Relaxed structures from a DFT study of SiH3SiH2 adsorbed on Ru(10-15)

They can include metastable forms and reference structures, such as a clean host or a free molecule. Learned potentials proposed many of the starting structures, and made any amorphous part.

A slab (H5Ru80Si2), relaxed in rev-vdW-DF2 with the first 40 atoms held:
87
Lattice="12.5651 0 0 -1.1695 10.7792 0 0 0 22.5" pbc="T T F"
Ru 6.883 0.747 6
Ru 6.591 3.442 6
Ru 6.299 6.136 6
Ru 6.006 8.831 6
Ru 0.308 0.034 6.134
Ru 0.016 2.728 6.134
Ru -0.276 5.423 6.134
Ru -0.569 8.118 6.134
Ru 4.544 1.856 6.804
Ru 4.252 4.551 6.804
Ru 3.96 7.246 6.804
Ru 3.667 9.941 6.804
Ru 10.535 1.143 6.937
Ru 10.242 3.838 6.937
Ru 9.95 6.533 6.937
Ru 9.657 9.227 6.937
Ru 2.498 0.271 7.607
Ru 2.205 2.966 7.607
Ru 1.913 5.661 7.607
Ru 1.621 8.355 7.607
Ru 8.196 2.252 7.741
Ru 7.903 4.947 7.741
Ru 7.611 7.642 7.741
Ru 7.318 10.337 7.741
Ru 0.159 1.381 8.411
Ru -0.134 4.075 8.411
Ru -0.426 6.77 8.411
Ru -0.718 9.465 8.411
Ru 6.149 0.667 8.544
Ru 5.857 3.362 8.544
Ru 5.564 6.057 8.544
Ru 5.272 8.752 8.544
Ru 10.385 2.49 9.214
Ru 10.092 5.185 9.214
Ru 9.8 7.88 9.214
Ru 9.508 10.574 9.214
Ru 3.81 1.777 9.348
Ru 3.518 4.471 9.348
Ru 3.225 7.166 9.348
Ru 2.933 9.861 9.348
Ru 8.34 0.9 9.979
Ru 8.056 3.599 10.014
Ru 7.758 6.297 10.013
Ru 7.477 8.993 9.993
Ru 1.761 0.192 10.114
Ru 1.465 2.885 10.111
Ru 1.174 5.581 10.11
Ru 0.885 8.275 10.114
Ru 6.003 2.01 10.781
Ru 5.698 4.711 10.786
Ru 5.412 7.397 10.783
Ru 5.126 10.108 10.78
Ru 11.972 1.301 10.928
Ru 11.675 3.994 10.93
Ru 11.39 6.687 10.93
Ru 11.096 9.384 10.931
Ru 3.903 0.428 11.631
Ru 3.607 3.137 11.614
Ru 3.32 5.797 11.615
Ru 3.03 8.508 11.631
Ru 9.624 2.406 11.738
Ru 9.323 5.103 11.747
Ru 9.057 7.794 11.729
Ru 8.762 10.498 11.728
Ru 1.577 1.535 12.324
Ru 1.27 4.226 12.326
Ru 0.994 6.921 12.325
Ru 0.703 9.619 12.326
Ru 7.592 0.857 12.494
Ru 7.268 3.537 12.465
Ru 6.984 6.17 12.466
Ru 6.746 8.896 12.505
Ru 11.875 2.652 13.076
Ru 11.583 5.349 13.077
Ru 11.301 8.041 13.077
Ru 11.005 10.738 13.075
Ru 5.256 1.95 13.265
Ru 5 4.631 13.261
Ru 4.675 7.311 13.262
Ru 4.397 10.034 13.269
H 7.458 8.933 14.059
H 4.916 6.02 14.442
H 5.221 3.254 14.452
Si 6.705 0.824 14.711
Si 5.802 8.749 14.728
H 7.251 0.928 16.105
H 6.325 8.739 16.132

A slab (H5Ru80Si2), relaxed in rev-vdW-DF2 with the first 40 atoms held:
87
Lattice="12.5651 0 0 -1.1695 10.7792 0 0 0 22.5" pbc="T T F"
Ru 6.883 0.747 6
Ru 6.591 3.442 6
Ru 6.299 6.136 6
Ru 6.006 8.831 6
Ru 0.308 0.034 6.134
Ru 0.016 2.728 6.134
Ru -0.276 5.423 6.134
Ru -0.569 8.118 6.134
Ru 4.544 1.856 6.804
Ru 4.252 4.551 6.804
Ru 3.96 7.246 6.804
Ru 3.667 9.941 6.804
Ru 10.535 1.143 6.937
Ru 10.242 3.838 6.937
Ru 9.95 6.533 6.937
Ru 9.657 9.227 6.937
Ru 2.498 0.271 7.607
Ru 2.205 2.966 7.607
Ru 1.913 5.661 7.607
Ru 1.621 8.355 7.607
Ru 8.196 2.252 7.741
Ru 7.903 4.947 7.741
Ru 7.611 7.642 7.741
Ru 7.318 10.337 7.741
Ru 0.159 1.381 8.411
Ru -0.134 4.075 8.411
Ru -0.426 6.77 8.411
Ru -0.718 9.465 8.411
Ru 6.149 0.667 8.544
Ru 5.857 3.362 8.544
Ru 5.564 6.057 8.544
Ru 5.272 8.752 8.544
Ru 10.385 2.49 9.214
Ru 10.092 5.185 9.214
Ru 9.8 7.88 9.214
Ru 9.508 10.574 9.214
Ru 3.81 1.777 9.348
Ru 3.518 4.471 9.348
Ru 3.225 7.166 9.348
Ru 2.933 9.861 9.348
Ru 8.343 0.904 10.001
Ru 8.046 3.599 9.994
Ru 7.762 6.295 10.007
Ru 7.474 8.991 10.009
Ru 1.765 0.182 10.099
Ru 1.473 2.888 10.114
Ru 1.181 5.58 10.104
Ru 0.881 8.291 10.091
Ru 5.994 2.011 10.796
Ru 5.698 4.708 10.798
Ru 5.41 7.404 10.793
Ru 5.123 10.098 10.791
Ru 11.961 1.283 10.925
Ru 11.674 3.99 10.93
Ru 11.379 6.7 10.913
Ru 11.088 9.381 10.921
Ru 3.931 0.417 11.637
Ru 3.649 3.122 11.642
Ru 3.35 5.811 11.649
Ru 3.042 8.508 11.634
Ru 9.597 2.407 11.744
Ru 9.309 5.091 11.744
Ru 9.034 7.788 11.755
Ru 8.744 10.495 11.754
Ru 0.99 6.943 12.331
Ru 0.677 9.605 12.319
Ru 1.591 1.473 12.385
Ru 1.275 4.24 12.434
Ru 7.548 0.814 12.469
Ru 7.254 3.514 12.471
Ru 6.961 6.211 12.471
Ru 6.671 8.903 12.465
Ru 11.729 2.58 13.124
Ru 11.452 5.384 13.123
Ru 11.282 8.081 13.082
Ru 10.965 10.656 13.085
Ru 5.329 1.936 13.232
Ru 5.028 4.635 13.233
Ru 4.732 7.332 13.23
Ru 4.438 10.02 13.222
H 2.119 1.252 13.982
Si 1.27 2.82 14.321
Si 0.98 5.717 14.32
H 12.212 2.465 14.805
H 11.898 5.455 14.818
H 1.796 2.84 15.719
H 1.499 5.765 15.724
